Relaxed structures: Fm-3m LiCl(100) on I-42d CuBS2(101)

4 cells of LiCl(100) on 2 of CuBS2(101), with [001] along [010]; the film is strained by +1.3% and −2.1% in the plane and +0.6% along its normal. The learned potential PET-MAD placed the film on the substrate, for up to three pairs of terminations. DFT then relaxed up to 6 Å on each side of the interface, with the rest of the substrate held and the rest of the film rigid, and the same atoms of each slab alone.

The strained slab of Fm-3m LiCl(100) alone (32 Cl and 32 Li atoms), relaxed in r2SCAN+rVV10:
64
Lattice="4.9743 0 0 0 10.2938 0 0 0 32" pbc="T T F"
Cl 1.909 1.6 7.021
Cl 4.394 4.17 7.023
Cl 1.911 6.743 7.029
Cl 4.394 9.319 7.025
Li 4.399 1.589 7.213
Li 1.919 4.169 7.208
Li 4.395 6.738 7.216
Li 1.91 9.327 7.214
Li 1.913 1.597 9.568
Cl 4.399 1.599 9.64
Cl 1.911 4.171 9.641
Li 4.4 4.174 9.557
Li 1.914 6.744 9.559
Cl 4.398 6.746 9.638
Cl 1.909 9.322 9.64
Li 4.395 9.313 9.562
Cl 1.912 1.599 12.171
Li 4.399 1.599 12.171
Li 1.912 4.173 12.171
Cl 4.399 4.173 12.171
Cl 1.912 6.746 12.171
Li 4.399 6.746 12.171
Li 1.912 9.32 12.171
Cl 4.399 9.32 12.171
Li 1.912 1.599 14.727
Cl 4.399 1.599 14.727
Cl 1.912 4.173 14.727
Li 4.399 4.173 14.727
Li 1.912 6.746 14.727
Cl 4.399 6.746 14.727
Cl 1.912 9.32 14.727
Li 4.399 9.32 14.727
Cl 1.912 1.599 17.282
Li 4.399 1.599 17.282
Li 1.912 4.173 17.282
Cl 4.399 4.173 17.282
Cl 1.912 6.746 17.282
Li 4.399 6.746 17.282
Li 1.912 9.32 17.282
Cl 4.399 9.32 17.282
Li 1.912 1.599 19.838
Cl 4.399 1.599 19.838
Cl 1.912 4.173 19.838
Li 4.399 4.173 19.838
Li 1.912 6.746 19.838
Cl 4.399 6.746 19.838
Cl 1.912 9.32 19.838
Li 4.399 9.32 19.838
Cl 1.911 1.597 22.365
Li 4.405 1.606 22.431
Li 1.918 4.18 22.431
Cl 4.399 4.171 22.365
Cl 1.911 6.744 22.365
Li 4.405 6.753 22.431
Li 1.918 9.327 22.431
Cl 4.399 9.318 22.365
Li 1.913 1.604 24.799
Li 4.4 4.177 24.799
Li 1.913 6.75 24.799
Li 4.4 9.324 24.799
Cl 4.4 1.598 24.979
Cl 1.913 4.172 24.979
Cl 4.4 6.745 24.979
Cl 1.913 9.319 24.979

The interface (20 B, 32 Cl, 20 Cu, 32 Li and 40 S atoms), relaxed in r2SCAN+rVV10:
144
Lattice="4.9743 0 0 0 10.2938 0 0 0 56" pbc="T T F"
S 4.327 5.088 7.253
S 1.839 10.235 7.253
Cu 2.574 3.954 7.404
Cu 0.087 9.101 7.404
Cu 0.241 1.209 8.225
Cu 2.728 6.356 8.225
S 1.191 3.138 8.774
S 3.678 8.284 8.774
B 4.929 4.648 9.019
B 2.442 9.795 9.019
S 3.47 1.075 9.591
S 0.982 6.222 9.591
B 2.497 2.661 10.151
B 0.01 7.808 10.151
S 3.721 4.126 10.462
S 1.234 9.273 10.462
Cu 4.962 0.695 11.233
Cu 2.475 5.842 11.233
S 1.515 2.265 11.777
S 4.002 7.412 11.777
Cu 0 3.853 12.321
Cu 2.487 9 12.321
S 3.731 0.42 13.095
S 1.244 5.567 13.095
B 2.487 1.881 13.41
B 0 7.027 13.41
S 3.468 3.468 13.954
S 0.981 8.615 13.954
B 2.487 5.055 14.498
B 0 10.202 14.498
S 1.244 1.368 14.812
S 3.731 6.515 14.812
Cu 0 3.083 15.587
Cu 2.487 8.229 15.587
S 1.507 4.67 16.131
S 3.994 9.817 16.131
Cu 2.487 1.11 16.676
Cu 0 6.257 16.676
S 3.731 2.824 17.45
S 1.244 7.971 17.45
B 2.487 4.284 17.765
B 0 9.431 17.765
S 0.981 0.725 18.309
S 3.468 5.872 18.309
B 0 2.312 18.853
B 2.487 7.459 18.853
S 1.244 3.772 19.168
S 3.731 8.919 19.168
Cu 2.487 0.339 19.942
Cu 0 5.486 19.942
S 3.994 1.927 20.486
S 1.507 7.073 20.486
Cu 2.487 3.514 21.031
Cu 0 8.661 21.031
S 1.244 0.081 21.805
S 3.731 5.228 21.805
B 0 1.541 22.119
B 2.487 6.688 22.119
S 0.981 3.128 22.664
S 3.468 8.275 22.664
B 4.965 4.724 23.2
B 2.475 9.867 23.21
S 3.726 1.021 23.531
S 1.237 6.175 23.525
Cu 2.473 2.731 24.343
Cu 4.957 7.884 24.348
S 3.988 4.354 24.809
S 1.504 9.496 24.837
Cu 4.899 0.718 25.435
Cu 2.424 5.877 25.419
S 1.151 2.443 26.125
S 3.644 7.595 26.14
B 4.946 4.037 26.457
B 2.46 9.172 26.499
B 2.744 2.098 26.945
B 0.253 7.232 26.967
S 0.971 5.528 27.139
S 3.454 0.387 27.168
S 3.685 3.461 27.742
S 1.201 8.575 27.795
Cl 4.17 7.731 30.693
Cl 1.693 0.069 30.802
Cl 1.684 5.132 30.792
Li 1.691 7.764 30.85
Li 4.179 0.036 30.96
Cl 4.179 2.568 30.954
Li 4.169 5.142 30.977
Li 1.685 2.602 31.056
Li 1.685 5.184 33.348
Li 4.172 7.74 33.33
Li 1.688 0.014 33.357
Li 4.174 2.585 33.413
Cl 4.172 5.189 33.409
Cl 1.685 7.74 33.353
Cl 4.175 10.281 33.411
Cl 1.688 2.595 33.461
Cl 1.686 0.019 35.953
Li 4.173 0.019 35.953
Li 1.686 2.592 35.953
Cl 4.173 2.592 35.953
Cl 1.686 5.166 35.953
Li 4.173 5.166 35.953
Li 1.686 7.739 35.953
Cl 4.173 7.739 35.953
Li 1.686 0.019 38.508
Cl 4.173 0.019 38.508
Cl 1.686 2.592 38.508
Li 4.173 2.592 38.508
Li 1.686 5.166 38.508
Cl 4.173 5.166 38.508
Cl 1.686 7.739 38.508
Li 4.173 7.739 38.508
Cl 1.686 0.019 41.064
Li 4.173 0.019 41.064
Li 1.686 2.592 41.064
Cl 4.173 2.592 41.064
Cl 1.686 5.166 41.064
Li 4.173 5.166 41.064
Li 1.686 7.739 41.064
Cl 4.173 7.739 41.064
Li 1.686 0.019 43.62
Cl 4.173 0.019 43.62
Cl 1.686 2.592 43.62
Li 4.173 2.592 43.62
Li 1.686 5.166 43.62
Cl 4.173 5.166 43.62
Cl 1.686 7.739 43.62
Li 4.173 7.739 43.62
Cl 1.686 0.017 46.147
Cl 4.173 2.59 46.147
Cl 1.686 5.164 46.147
Cl 4.173 7.737 46.147
Li 4.18 0.026 46.213
Li 1.692 2.599 46.213
Li 4.18 5.173 46.213
Li 1.692 7.746 46.213
Li 1.687 0.023 48.581
Li 4.175 2.597 48.581
Li 1.687 5.17 48.581
Li 4.175 7.744 48.581
Cl 4.175 0.018 48.761
Cl 1.688 2.591 48.761
Cl 4.175 5.165 48.761
Cl 1.688 7.738 48.761
